Relaxed surfaces of Rb3Al2Si2 (I4/mmm)

Miller indices refer to the conventional cell with roughly a = 4.3 Å, c = 26.9 Å. A slab's termination, or an adsorbate's site, needn't be the most stable one. Unless it was free, the lattice is the bulk crystal's, which may come from another functional.

A (001) slab (2 Al, 3 Rb and 2 Si atoms), relaxed in r2SCAN+rVV10 with the first 4 atoms held:
7
Lattice="4.21 0 0 0 4.21 0 0 0 26.6489" pbc="T T F"
Al 2.105 0 11.183
Al 0 2.105 11.183
Si 0 0 12.665
Rb 2.105 2.105 14.416
Rb 0 0 8.014
Si 2.105 2.105 9.696
Rb 0 0 18.753

A (001) slab (4 Al, 6 Rb and 4 Si atoms), relaxed in r2SCAN+rVV10:
14
Lattice="5.9538 0 0 0 5.9538 0 0 0 30.9315" pbc="T T F"
Rb 0 0 7.825
Rb 2.977 0 12.212
Rb 0 2.977 12.215
Si 0 0 13.981
Si 2.977 2.977 13.981
Al 1.491 1.488 15.466
Al 4.463 1.488 15.466
Al 1.491 4.465 15.466
Al 4.463 4.465 15.466
Si 2.977 0 16.95
Si 0 2.977 16.951
Rb 0 0 18.717
Rb 2.977 2.977 18.719
Rb 0 2.977 23.106
